Relaxed structures: Ag2FeGeSe4

In Ag2FeGeSe4, every Fe atom was replaced by Co or Ni. Each began in the structure of Ag2FeGeSe4, and the atoms and the lattice relaxed within its symmetry.

Ag2FeGeSe4 (Pmn21), spin-polarized, not the ground state, relaxed in r2SCAN:
{"group": "Pmn2_1", "cell": {"a": 7.963, "b": 7.292, "c": 6.824}, "sites": [["Ag", "4b", 0.2431, 0.8226, 0.0009], ["Fe", "2a", 0, 0.6533, 0.5277], ["Ge", "2a", 0, 0.3375, 0.0193], ["Se", "2a", 0, 0.3513, 0.6686], ["Se", "2a", 0, 0.6327, 0.1692], ["Se", "4b", 0.2474, 0.1713, 0.1181]]}

Ag2FeGeSe4 (Pmn21), spin-polarized, not the ground state, relaxed in HISS:
{"group": "Pmn2_1", "cell": {"a": 8.018, "b": 7.344, "c": 6.834}, "sites": [["Ag", "4b", 0.2451, 0.8282, 0.0043], ["Fe", "2a", 0, 0.6475, 0.5248], ["Ge", "2a", 0, 0.3375, 0.0191], ["Se", "2a", 0, 0.3431, 0.6751], ["Se", "2a", 0, 0.6294, 0.1568], ["Se", "4b", 0.2407, 0.1763, 0.1192]]}

Ag2FeGeSe4 (Pmn21), spin-polarized, not the ground state, relaxed in HSE06:
{"group": "Pmn2_1", "cell": {"a": 8.038, "b": 7.352, "c": 6.849}, "sites": [["Ag", "4b", 0.2452, 0.826, 0.0031], ["Fe", "2a", 0, 0.649, 0.5259], ["Ge", "2a", 0, 0.338, 0.0197], ["Se", "2a", 0, 0.3452, 0.6732], ["Se", "2a", 0, 0.6316, 0.1599], ["Se", "4b", 0.2426, 0.1747, 0.1189]]}

Ag2CoGeSe4 (Pmn21), spin-polarized, not the ground state, relaxed in r2SCAN:
{"group": "Pmn2_1", "cell": {"a": 7.858, "b": 7.309, "c": 6.799}, "sites": [["Ag", "4b", 0.2427, 0.8228, 0.0002], ["Co", "2a", 0, 0.6513, 0.5284], ["Ge", "2a", 0, 0.3383, 0.0196], ["Se", "2a", 0, 0.3538, 0.6686], ["Se", "2a", 0, 0.6295, 0.1712], ["Se", "4b", 0.2495, 0.1705, 0.1173]]}

Ag2CoGeSe4 (Pmn21), spin-polarized, not the ground state, relaxed in HISS:
{"group": "Pmn2_1", "cell": {"a": 7.897, "b": 7.375, "c": 6.808}, "sites": [["Ag", "4b", 0.2442, 0.8286, 0.0039], ["Co", "2a", 0, 0.6464, 0.5251], ["Ge", "2a", 0, 0.3379, 0.019], ["Se", "2a", 0, 0.3472, 0.6735], ["Se", "2a", 0, 0.6261, 0.1612], ["Se", "4b", 0.2441, 0.1751, 0.1181]]}

Ag2CoGeSe4 (Pmn21), spin-polarized, not the ground state, relaxed in HSE06:
{"group": "Pmn2_1", "cell": {"a": 7.928, "b": 7.379, "c": 6.829}, "sites": [["Ag", "4b", 0.2443, 0.8261, 0.0026], ["Co", "2a", 0, 0.6479, 0.5262], ["Ge", "2a", 0, 0.3382, 0.0195], ["Se", "2a", 0, 0.3486, 0.6717], ["Se", "2a", 0, 0.6282, 0.1637], ["Se", "4b", 0.2456, 0.1734, 0.1182]]}

Ag2NiGeSe4 (Pmn21), relaxed in r2SCAN:
{"group": "Pmn2_1", "cell": {"a": 7.669, "b": 7.252, "c": 6.774}, "sites": [["Ag", "4b", 0.2424, 0.8277, 0.0058], ["Ge", "2a", 0, 0.3378, 0.0138], ["Ni", "2a", 0, 0.6574, 0.5194], ["Se", "2a", 0, 0.3663, 0.6566], ["Se", "2a", 0, 0.6302, 0.1816], ["Se", "4b", 0.2391, 0.8254, 0.6199]]}

Ag2NiGeSe4 (Pmn21), relaxed in HISS (doubtful: it relaxed to a cell whose proportions differ from the given one's by over 8%):
{"group": "Pmn2_1", "cell": {"a": 7.327, "b": 7.476, "c": 6.937}, "sites": [["Ag", "4b", 0.2187, 0.816, 0.9812], ["Ge", "2a", 0, 0.339, 0.0139], ["Ni", "2a", 0, 0.643, 0.5861], ["Se", "2a", 0, 0.3562, 0.6713], ["Se", "2a", 0, 0.6067, 0.1814], ["Se", "4b", 0.2428, 0.8413, 0.6039]]}

Ag2NiGeSe4 (Pmn21), relaxed in HSE06 (doubtful: it relaxed to a cell whose proportions differ from the given one's by over 8%):
{"group": "Pmn2_1", "cell": {"a": 7.342, "b": 7.476, "c": 6.952}, "sites": [["Ag", "4b", 0.2142, 0.8068, 0.9768], ["Ge", "2a", 0, 0.3372, 0.0135], ["Ni", "2a", 0, 0.6488, 0.5943], ["Se", "2a", 0, 0.3599, 0.6679], ["Se", "2a", 0, 0.6051, 0.1879], ["Se", "4b", 0.2426, 0.847, 0.6028]]}
